Relaxed structures from a DFT study of these cases:
- V (Im-3m)
- pseudomorphic V on Pt(111)

They can include metastable forms and reference structures, such as a clean host or a free molecule. Learned potentials proposed many of the starting structures, and made any amorphous part.

Whole layers (Pt8V, net moment 0.7 μB), relaxed in r2SCAN+rVV10 with the first 2 atoms held:
9
Lattice="2.7759 0 0 1.3879 2.404 0 0 0 37.9" pbc="T T F"
Pt 1.388 0.801 2
Pt 2.776 1.603 4.266
Pt 0 0 6.521
Pt 1.388 0.801 8.779
Pt 2.776 1.603 11.044
Pt 0 0 13.319
Pt 1.388 0.801 15.615
Pt 2.776 1.603 17.985
V 2.776 0 20.013

Whole layers (Pt8V, net moment 0.7 μB), relaxed in r2SCAN+rVV10 with the first 2 atoms held:
9
Lattice="2.7759 0 0 1.3879 2.404 0 0 0 37.9" pbc="T T F"
Pt 1.388 0.801 2
Pt 2.776 1.603 4.266
Pt 1.388 2.403 6.521
Pt 1.388 0.801 8.779
Pt 2.776 1.602 11.045
Pt 1.388 2.403 13.319
Pt 1.389 0.8 15.611
Pt 2.777 1.601 17.973
V 1.389 0.8 20.002

Whole layers (Pt8V, net moment 0.6 μB), relaxed in PBEsol with the first 2 atoms held:
9
Lattice="2.7707 0 0 1.3854 2.3995 0 0 0 37.8295" pbc="T T F"
Pt 1.385 0.8 1.996
Pt 2.771 1.6 4.259
Pt 2.771 0 6.508
Pt 1.385 0.8 8.761
Pt 2.771 1.6 11.021
Pt 2.77 0.001 13.289
Pt 1.385 0.8 15.578
Pt 2.77 1.6 17.946
V 2.77 0.001 19.964

Whole layers (Pt8V, net moment 0.6 μB), relaxed in rev-vdW-DF2 with the first 2 atoms held:
9
Lattice="2.7964 0 0 1.3982 2.4218 0 0 0 38.1801" pbc="T T F"
Pt 1.398 0.807 2.015
Pt 2.796 1.615 4.298
Pt 0 0 6.569
Pt 1.398 0.807 8.844
Pt 2.797 1.615 11.125
Pt 0 0 13.414
Pt 1.399 0.807 15.727
Pt 2.797 1.615 18.122
V 0 0 20.148

Whole layers (Pt8V, net moment 0.7 μB), relaxed in RPBE with the first 2 atoms held:
9
Lattice="2.8235 0 0 1.4117 2.4452 0 0 0 38.5496" pbc="T T F"
Pt 1.412 0.815 2.034
Pt 2.823 1.63 4.34
Pt 0 0 6.631
Pt 1.412 0.815 8.926
Pt 2.824 1.63 11.229
Pt 0 0 13.54
Pt 1.412 0.815 15.875
Pt 2.823 1.63 18.3
V 0 0 20.341

Whole layers (Pt8V2, net moment 2 μB), relaxed in r2SCAN+rVV10 with the first 2 atoms held:
10
Lattice="2.7759 0 0 1.3879 2.404 0 0 0 37.9" pbc="T T F"
Pt 1.388 0.801 2
Pt 2.776 1.603 4.266
Pt 1.388 2.402 6.521
Pt 1.388 0.8 8.779
Pt 2.776 1.603 11.043
Pt 2.775 0.004 13.315
Pt 1.387 0.805 15.608
Pt 2.775 1.579 17.981
V 1.387 2.386 20.05
V 1.386 0.012 21.995

Whole layers (Pt8V2, net moment 2.1 μB), relaxed in r2SCAN+rVV10 with the first 2 atoms held:
10
Lattice="2.7759 0 0 1.3879 2.404 0 0 0 37.9" pbc="T T F"
Pt 1.388 0.801 2
Pt 2.776 1.603 4.266
Pt 1.387 2.402 6.521
Pt 1.386 0.797 8.778
Pt 2.773 1.597 11.042
Pt 1.384 2.396 13.314
Pt 1.383 0.792 15.608
Pt 2.769 1.593 17.983
V 4.156 2.394 20.057
V 2.768 1.592 21.993

Whole layers (Pt8V2), relaxed in PBEsol with the first 2 atoms held:
10
Lattice="2.7707 0 0 1.3854 2.3995 0 0 0 37.8295" pbc="T T F"
Pt 1.385 0.8 1.996
Pt 2.771 1.6 4.259
Pt 1.385 2.399 6.508
Pt 1.385 0.8 8.762
Pt 2.771 1.602 11.022
Pt 2.771 0.002 13.287
Pt 1.385 0.799 15.572
Pt 2.771 1.568 17.932
V 1.386 2.367 20.003
V 2.771 2.381 21.945

Whole layers (Pt8V2), relaxed in rev-vdW-DF2 with the first 2 atoms held:
10
Lattice="2.7964 0 0 1.3982 2.4218 0 0 0 38.1801" pbc="T T F"
Pt 1.398 0.807 2.015
Pt 2.796 1.615 4.298
Pt 0 0 6.569
Pt 1.398 0.808 8.843
Pt 2.796 1.618 11.124
Pt 2.796 0.004 13.41
Pt 1.398 0.807 15.718
Pt 2.796 1.58 18.105
V 1.398 2.386 20.186
V 2.796 2.402 22.129

Whole layers (Pt8V2, net moment 0.9 μB), relaxed in RPBE with the first 2 atoms held:
10
Lattice="2.8235 0 0 1.4117 2.4452 0 0 0 38.5496" pbc="T T F"
Pt 1.412 0.815 2.034
Pt 2.823 1.63 4.34
Pt 2.823 0.001 6.632
Pt 1.411 0.818 8.928
Pt 2.823 1.636 11.231
Pt 2.823 0.007 13.54
Pt 1.411 0.819 15.872
Pt 2.823 1.6 18.289
V 1.411 2.417 20.388
V 2.825 2.437 22.37

Whole layers (Pt8V3, net moment 1 μB), relaxed in r2SCAN+rVV10 with the first 2 atoms held:
11
Lattice="2.7759 0 0 1.3879 2.404 0 0 0 37.9" pbc="T T F"
Pt 1.388 0.801 2
Pt 2.776 1.603 4.266
Pt 1.388 2.403 6.521
Pt 1.388 0.8 8.778
Pt 2.776 1.602 11.042
Pt 2.776 0.002 13.315
Pt 1.388 0.806 15.61
Pt 2.779 1.609 17.987
V 0.004 0 20.047
V 1.39 0.055 22.104
V 2.775 0.094 24.032

Whole layers (Pt8V3), relaxed in PBEsol with the first 2 atoms held:
11
Lattice="2.7707 0 0 1.3854 2.3995 0 0 0 37.8295" pbc="T T F"
Pt 1.385 0.8 1.996
Pt 2.771 1.6 4.259
Pt 2.77 0.001 6.508
Pt 1.384 0.802 8.761
Pt 2.768 1.603 11.021
Pt 2.768 0.005 13.287
Pt 1.383 0.808 15.573
Pt 2.769 1.608 17.939
V 2.769 0.009 19.998
V 1.384 0.047 22.04
V 2.77 0.057 23.931

Whole layers (Pt8V3, net moment 0.3 μB), relaxed in rev-vdW-DF2 with the first 2 atoms held:
11
Lattice="2.7964 0 0 1.3982 2.4218 0 0 0 38.1801" pbc="T T F"
Pt 1.398 0.807 2.015
Pt 2.796 1.615 4.298
Pt 1.398 2.421 6.568
Pt 1.398 0.806 8.843
Pt 2.796 1.613 11.123
Pt 1.398 2.421 13.41
Pt 1.398 0.808 15.72
Pt 2.797 1.614 18.113
V 2.797 0.001 20.18
V 1.4 0.041 22.222
V 2.799 0.054 24.117

Whole layers (Pt8V3, net moment 0.8 μB), relaxed in RPBE with the first 2 atoms held:
11
Lattice="2.8235 0 0 1.4117 2.4452 0 0 0 38.5496" pbc="T T F"
Pt 1.412 0.815 2.034
Pt 2.823 1.63 4.34
Pt 1.412 2.444 6.631
Pt 1.411 0.814 8.927
Pt 2.823 1.629 11.229
Pt 4.235 2.445 13.539
Pt 1.411 0.816 15.872
Pt 2.823 1.63 18.296
V 4.234 2.445 20.383
V 1.411 0.045 22.473
V 2.822 0.059 24.423

Whole layers (Pt8V), relaxed in r2SCAN+rVV10 with the first 2 atoms held:
9
Lattice="2.7759 0 0 1.3879 2.404 0 0 0 37.9" pbc="T T F"
Pt 1.388 0.801 2
Pt 2.776 1.603 4.266
Pt 4.163 2.404 6.52
Pt 1.387 0.801 8.777
Pt 2.775 1.602 11.048
Pt 4.163 2.403 13.344
Pt 1.386 0.8 15.706
V 2.775 1.602 17.777
Pt 4.162 2.403 19.841

Whole layers (Pt8V), relaxed in r2SCAN+rVV10 with the first 2 atoms held:
9
Lattice="2.7759 0 0 1.3879 2.404 0 0 0 37.9" pbc="T T F"
Pt 1.388 0.801 2
Pt 2.776 1.603 4.266
Pt 1.388 2.403 6.52
Pt 1.389 0.801 8.776
Pt 2.776 1.603 11.047
Pt 1.388 2.403 13.345
Pt 1.388 0.8 15.714
V 2.776 1.601 17.77
Pt 1.388 0.799 19.813

Whole layers (Pt8V), relaxed in PBEsol with the first 2 atoms held:
9
Lattice="2.7707 0 0 1.3854 2.3995 0 0 0 37.8295" pbc="T T F"
Pt 1.385 0.8 1.996
Pt 2.771 1.6 4.259
Pt 1.387 2.395 6.507
Pt 1.389 0.789 8.759
Pt 2.776 1.584 11.025
Pt 1.392 2.38 13.314
Pt 1.394 0.776 15.674
V 2.779 1.575 17.729
Pt 1.394 0.775 19.763

Whole layers (Pt8V), relaxed in rev-vdW-DF2 with the first 2 atoms held:
9
Lattice="2.7964 0 0 1.3982 2.4218 0 0 0 38.1801" pbc="T T F"
Pt 1.398 0.807 2.015
Pt 2.796 1.615 4.298
Pt 1.398 2.42 6.567
Pt 1.399 0.805 8.84
Pt 2.797 1.611 11.127
Pt 1.399 2.416 13.439
Pt 1.399 0.801 15.824
V 2.798 1.607 17.887
Pt 1.399 0.8 19.93

Whole layers (Pt8V), relaxed in RPBE with the first 2 atoms held:
9
Lattice="2.8235 0 0 1.4117 2.4452 0 0 0 38.5496" pbc="T T F"
Pt 1.412 0.815 2.034
Pt 2.823 1.63 4.34
Pt 1.412 2.444 6.63
Pt 1.412 0.813 8.924
Pt 2.824 1.627 11.233
Pt 1.413 2.441 13.569
Pt 1.413 0.81 15.983
V 2.825 1.625 18.063
Pt 1.413 0.81 20.131
